Relaxed surfaces of Li2Sm2Zn15 (R-3m)

Miller indices refer to the conventional cell with roughly a = 9.1 Å, c = 13.1 Å. A slab's termination, or an adsorbate's site, needn't be the most stable one. Unless it was free, the lattice is the bulk crystal's, which may come from another functional.

A (0001) slab with OH added as an adsorbate (HLi4OSm4Zn30), relaxed in RPBE with the first 19 atoms held:
40
Lattice="9.1927 0 0 -4.5963 7.9611 0 0 0 23.0893" pbc="T T F"
Li 0 5.307 6.208
Zn 2.384 1.376 7.237
Zn 6.809 1.376 7.237
Zn 0 2.704 7.204
Zn 4.596 5.209 7.237
Zn -2.255 6.609 7.204
Zn 2.255 6.609 7.204
Zn -2.249 4.009 7.544
Zn 2.249 4.009 7.544
Zn 0 7.905 7.544
Li 0 0 7.812
Sm 4.596 2.654 9.505
Zn 2.714 0 9.594
Zn 6.479 0 9.594
Zn -1.357 2.35 9.594
Zn 1.357 2.35 9.594
Zn -3.239 5.611 9.594
Zn 3.239 5.611 9.594
Sm 0 5.307 9.684
Li 0 0 10.776
Zn -2.26 4.003 11.576
Zn 2.261 4.003 11.576
Zn 0 7.917 11.576
Zn 2.322 1.341 11.835
Zn 6.871 1.341 11.835
Zn 4.597 5.28 11.835
Zn 0 2.67 12.076
Zn -2.284 6.626 12.077
Zn 2.284 6.626 12.076
Li 4.597 2.654 13.054
Sm 0.001 5.308 13.787
Zn 3.289 0.303 14.114
Zn 5.907 0.303 14.115
Zn 1.907 2.696 14.114
Zn 7.288 2.695 14.115
Zn 3.216 4.964 14.115
Zn 5.978 4.963 14.115
Sm 0.001 0 14.258
O 0.008 0.002 16.334
H 0.017 0.003 17.298

A (0001) slab with OH added as an adsorbate (HLi4OSm4Zn30), relaxed in RPBE with the first 19 atoms held:
40
Lattice="9.1927 0 0 -4.5963 7.9611 0 0 0 23.0893" pbc="T T F"
Li 0 5.307 6.208
Zn 2.384 1.376 7.237
Zn 6.809 1.376 7.237
Zn 0 2.704 7.204
Zn 4.596 5.209 7.237
Zn -2.255 6.609 7.204
Zn 2.255 6.609 7.204
Zn -2.249 4.009 7.544
Zn 2.249 4.009 7.544
Zn 0 7.905 7.544
Li 0 0 7.812
Sm 4.596 2.654 9.505
Zn 2.714 0 9.594
Zn 6.479 0 9.594
Zn -1.357 2.35 9.594
Zn 1.357 2.35 9.594
Zn -3.239 5.611 9.594
Zn 3.239 5.611 9.594
Sm 0 5.307 9.684
Li 4.593 7.96 10.726
Zn -0.013 7.931 11.515
Zn -2.266 4.007 11.601
Zn 2.283 3.992 11.6
Zn 2.317 1.313 11.859
Zn 6.884 1.35 11.891
Zn 4.611 5.277 11.864
Zn -2.272 6.612 12.03
Zn 0.001 2.673 12.066
Zn 2.297 6.622 12.066
Li 4.615 2.664 13.019
Sm -0.006 5.297 13.776
Sm 9.153 0.055 14.027
Zn 5.696 0.247 13.992
Zn 1.99 2.71 14.112
Zn 3.122 0.189 14.228
Zn 7.196 2.771 14.208
Zn 3.25 5.029 14.188
Zn 5.99 5.122 14.271
O 8.127 1.32 15.568
H 7.793 1.357 16.476

A (0001) slab with OH added as an adsorbate (HLi4OSm4Zn30), relaxed in RPBE with the first 19 atoms held:
40
Lattice="9.1927 0 0 -4.5963 7.9611 0 0 0 23.0893" pbc="T T F"
Li 0 5.307 6.208
Zn 2.384 1.376 7.237
Zn 6.809 1.376 7.237
Zn 0 2.704 7.204
Zn 4.596 5.209 7.237
Zn -2.255 6.609 7.204
Zn 2.255 6.609 7.204
Zn -2.249 4.009 7.544
Zn 2.249 4.009 7.544
Zn 0 7.905 7.544
Li 0 0 7.812
Sm 4.596 2.654 9.505
Zn 2.714 0 9.594
Zn 6.479 0 9.594
Zn -1.357 2.35 9.594
Zn 1.357 2.35 9.594
Zn -3.239 5.611 9.594
Zn 3.239 5.611 9.594
Sm 0 5.307 9.684
Li -0.001 0.001 10.717
Zn -2.276 4.004 11.56
Zn 2.284 3.989 11.613
Zn -0.009 7.93 11.56
Zn 2.324 1.318 11.86
Zn 6.859 1.347 11.867
Zn 4.618 5.289 11.86
Zn -2.262 6.613 12.037
Zn 0.004 2.657 12.075
Zn 2.297 6.63 12.075
Li 4.596 2.654 13.008
Sm 0.004 5.305 13.774
Sm 9.167 0.015 13.995
Zn 5.763 0.245 14.107
Zn 7.266 2.847 14.108
Zn 1.921 2.667 14.157
Zn 3.247 4.964 14.158
Zn 3.142 0.207 14.27
Zn 5.988 5.136 14.269
O 7.58 0.931 15.386
H 7.385 1.044 16.329
